Relaxed structures from a DFT study of a free-standing (112) film of 16 cation layers cut from tetragonal (P42/nmc) ZrO2; indexed on a 3.6 × 3.6 × 5.2 Å cell, bare

They can include metastable forms, forms that only their symmetry keeps from distorting, and reference structures, such as a clean host or a free molecule. Many lattices were held, and may come from another functional. Learned potentials proposed many of the starting structures, and made any amorphous part.

A film (64 O and 32 Zr atoms), relaxed in r2SCAN+rVV10:
96
Lattice="5.0837 0 0 0 7.2749 0 0 0 42.5" pbc="T T F"
O 3.162 5.802 6.983
O 0.773 1.654 7.294
Zr 2.176 0.285 7.741
O 3.236 2.334 7.686
Zr 2.301 4.222 7.748
O 0.884 5.9 7.829
Zr 4.805 2.099 8.974
O 3.627 0.155 9.222
O 0.921 3.773 9.275
O 3.458 4.396 9.416
O 1.112 0.551 9.616
Zr 4.998 5.827 9.564
O 3.855 2.128 10.939
O 1.262 5.678 11.075
Zr 2.536 0.505 11.23
Zr 2.507 4.016 11.3
O 3.796 6.065 11.449
O 1.417 2.352 11.578
O 1.25 0.241 12.9
O 3.803 3.904 12.886
Zr 5.079 2.272 13.034
Zr 5.073 5.919 13.074
O 3.758 0.697 13.191
O 1.262 4.296 13.239
O 1.224 2.139 14.697
O 3.768 5.798 14.679
Zr 2.506 0.512 14.863
Zr 2.517 4.144 14.896
O 3.763 2.502 15.075
O 1.237 6.145 15.079
O 3.772 0.359 16.514
O 1.236 3.993 16.52
Zr 5.046 2.366 16.695
Zr 5.049 6.016 16.703
O 1.235 0.743 16.882
O 3.772 4.388 16.871
O 3.775 2.232 18.33
O 1.234 5.865 18.334
Zr 2.506 0.6 18.517
Zr 2.506 4.234 18.518
O 1.236 2.605 18.708
O 3.776 6.243 18.707
O 1.236 0.453 20.154
O 3.777 4.091 20.153
Zr 5.05 2.464 20.341
Zr 5.048 6.101 20.34
O 3.777 0.837 20.523
O 1.236 4.472 20.524
O 1.235 2.318 21.976
O 3.779 5.957 21.975
Zr 2.508 0.691 22.159
Zr 2.506 4.328 22.16
O 3.778 2.701 22.346
O 1.236 6.338 22.347
O 3.778 0.549 23.792
O 1.234 4.185 23.793
Zr 5.047 2.554 23.983
Zr 5.048 6.194 23.981
O 1.234 0.922 24.169
O 3.776 4.565 24.165
O 3.775 2.411 25.617
O 1.228 6.041 25.628
Zr 2.504 0.788 25.805
Zr 2.506 4.413 25.797
O 1.229 2.795 25.985
O 3.777 6.435 25.98
O 1.221 0.652 27.425
O 3.778 4.283 27.42
Zr 5.047 2.64 27.637
Zr 5.059 6.285 27.602
O 3.766 1.014 27.802
O 1.227 4.631 27.819
O 1.216 2.457 29.308
O 3.805 6.132 29.261
Zr 2.532 4.51 29.423
Zr 2.537 0.882 29.466
O 3.791 2.912 29.6
O 1.262 6.524 29.613
O 3.962 0.801 30.92
O 1.257 4.363 31.05
Zr 5.05 6.411 31.201
Zr 5.079 2.649 31.268
O 3.809 4.748 31.424
O 1.317 1.025 31.559
O 3.655 2.601 32.883
Zr 2.458 4.599 32.933
O 0.919 6.032 33.084
O 3.467 6.656 33.22
O 1.088 2.997 33.275
Zr 2.264 1.053 33.524
O 3.426 4.528 34.669
O 0.698 0.818 34.815
Zr 4.72 2.869 34.757
Zr 4.844 6.208 34.751
O 3.319 1.497 35.205
O 0.619 4.627 35.517
